Relaxed structures from a DFT study of gaseous AlH(OEt); name: ethoxohydridoaluminium

They can include metastable forms and fragments. An ion may have rearranged or come apart. Learned potentials proposed many of the starting structures.

The neutral form of AlH(OEt) (1 Al, 2 C, 6 H and 1 O atoms, doublet), relaxed in ωB97X-D3(BJ):
10
pbc="F F F"
Al -1.247 -2.194 0.057
H -2.387 -2.67 -0.961
C 0.232 1.329 0.282
C 0.727 -0.074 -0.027
O -0.328 -0.885 -0.492
H -0.512 1.306 1.084
H 1.061 1.967 0.599
H -0.231 1.77 -0.603
H 1.188 -0.514 0.867
H 1.497 -0.035 -0.806

The cation of AlH(OEt) (1 Al, 2 C, 6 H and 1 O atoms, charge +1, singlet), relaxed in ωB97X-D3(BJ):
10
pbc="F F F"
Al -1.147 -0.885 -2.028
H -1.663 -1.753 -3.192
C 0.838 -0.08 1.102
C -0.093 0.78 0.281
O -0.624 0.025 -0.833
H 1.225 0.511 1.935
H 0.315 -0.944 1.516
H 1.688 -0.42 0.507
H 0.415 1.644 -0.147
H -0.953 1.121 0.858

The anion of AlH(OEt) (1 Al, 2 C, 6 H and 1 O atoms, charge -1, singlet), relaxed in ωB97X-D3(BJ):
10
pbc="F F F"
Al -0.287 -1.357 -2.181
H -1.66 -1.543 -1.144
C 0.547 0.074 1.066
C -0.081 0.677 -0.189
O 0.396 0.067 -1.344
H 0.208 0.592 1.972
H 0.267 -0.981 1.141
H 1.638 0.137 1.01
H 0.147 1.758 -0.218
H -1.176 0.575 -0.112
